Relaxed structures from a DFT study of gaseous AlMe3(OMe2); name: (dimethyl ether)trimethylaluminium

They can include metastable forms and fragments. An ion may have rearranged or come apart. Learned potentials proposed many of the starting structures.

The neutral form of AlMe3(OMe2) (1 Al, 5 C, 15 H and 1 O atoms, singlet), relaxed in ωB97X-D3(BJ):
22
pbc="F F F"
Al 0.608 0.377 -0.53
C 0.989 -0.918 -1.971
H 0.089 -1.184 -2.554
H 1.699 -0.472 -2.691
H 1.453 -1.859 -1.626
C -0.123 2.127 -1.082
H 0.572 2.611 -1.792
H -0.262 2.844 -0.253
H -1.089 2.038 -1.611
C 1.813 0.358 1.039
H 1.436 0.956 1.888
H 2.794 0.791 0.773
H 2.021 -0.658 1.419
C -0.926 -1.845 0.65
O -1.033 -0.462 0.295
C -1.711 0.316 1.286
H -0.418 -2.352 -0.178
H -1.934 -2.265 0.788
H -0.338 -1.956 1.575
H -1.759 1.345 0.911
H -1.154 0.29 2.237
H -2.727 -0.082 1.43

The cation of AlMe3(OMe2) (1 Al, 5 C, 15 H and 1 O atoms, charge +1, doublet), relaxed in ωB97X-D3(BJ):
22
pbc="F F F"
Al 0.334 0.324 -0.681
C 1.071 -1.029 -1.851
H 0.279 -1.48 -2.474
H 1.79 -0.556 -2.54
H 1.602 -1.847 -1.34
C -0.095 2.197 -0.893
H 0.63 2.657 -1.585
H -0.076 2.787 0.037
H -1.094 2.32 -1.348
C 2.105 0.507 0.854
H 1.63 1.155 1.598
H 2.803 0.968 0.146
H 2.246 -0.553 1.093
C -1.046 -1.911 0.653
O -0.911 -0.473 0.485
C -1.843 0.285 1.302
H -0.316 -2.39 -0.007
H -2.066 -2.205 0.369
H -0.847 -2.166 1.703
H -1.673 1.348 1.096
H -1.654 0.059 2.361
H -2.868 0.003 1.022

The anion of AlMe3(OMe2) (1 Al, 5 C, 15 H and 1 O atoms, charge -1, doublet), relaxed in ωB97X-D3(BJ):
22
pbc="F F F"
Al 0.262 0.457 -0.592
C 0.637 -0.695 -2.195
H -0.174 -0.623 -2.945
H 1.576 -0.396 -2.702
H 0.74 -1.765 -1.931
C 0.113 2.403 -1.105
H 1.055 2.776 -1.553
H -0.105 3.053 -0.235
H -0.691 2.575 -1.847
C 1.704 0.257 0.808
H 1.431 0.742 1.767
H 2.646 0.733 0.471
H 1.94 -0.8 1.034
C -0.449 -2.829 1.275
O -1.311 -0.09 0.077
C -1.845 0.468 1.225
H 0.014 -2.799 0.288
H -1.492 -3.142 1.361
H -0.007 -2.228 2.072
H -2.013 1.567 1.139
H -1.2 0.32 2.121
H -2.831 0.015 1.468

The neutral form of AlMe2(OMe2) (1 Al, 4 C, 12 H and 1 O atoms, doublet), relaxed in ωB97X-D3(BJ):
18
pbc="F F F"
Al -0.861 -0.791 -0.403
C -0.796 -1.808 1.297
H -1.07 -2.859 1.091
H 0.226 -1.826 1.718
H -1.483 -1.457 2.085
C 0.342 -1.457 -1.83
H 0.29 -0.911 -2.786
H 0.076 -2.505 -2.055
H 1.397 -1.465 -1.498
C 0.611 1.764 -0.856
O 0.201 0.853 0.169
C -0.198 1.512 1.375
H -0.23 2.415 -1.146
H 0.93 1.162 -1.715
H 1.453 2.371 -0.487
H -0.453 0.732 2.101
H -1.076 2.152 1.188
H 0.641 2.119 1.752

The cation of AlMe2(OMe2) (1 Al, 4 C, 12 H and 1 O atoms, charge +1, singlet), relaxed in ωB97X-D3(BJ):
18
pbc="F F F"
Al -0.207 -0.977 -0.082
C -0.94 -1.648 1.559
H -1.163 -2.722 1.455
H -0.244 -1.541 2.408
H -1.882 -1.146 1.838
C 0.25 -1.615 -1.833
H -0.315 -1.102 -2.63
H 0.017 -2.689 -1.91
H 1.323 -1.497 -2.059
C 0.746 1.638 -1.011
O 0.177 0.838 0.07
C -0.057 1.615 1.284
H 0.042 2.446 -1.254
H 0.885 0.976 -1.872
H 1.71 2.043 -0.675
H -0.481 0.937 2.033
H -0.764 2.423 1.05
H 0.903 2.021 1.63

The anion of AlMe2(OMe2) (1 Al, 4 C, 12 H and 1 O atoms, charge -1, singlet), relaxed in ωB97X-D3(BJ):
18
pbc="F F F"
Al -1.261 -0.881 1.385
C -1.3 1.145 1.069
H -0.318 1.583 0.797
H -2.055 1.497 0.342
H -1.576 1.584 2.053
C 0.503 -0.93 2.43
H 0.896 -1.942 2.64
H 1.311 -0.334 1.959
H 0.295 -0.453 3.412
C 1.299 -0.618 -1.231
O 0.811 -0.267 -2.512
C -0.472 0.322 -2.429
H 0.632 -1.344 -0.729
H 1.392 0.267 -0.575
H 2.291 -1.076 -1.366
H -0.818 0.506 -3.458
H -1.19 -0.34 -1.911
H -0.441 1.28 -1.876
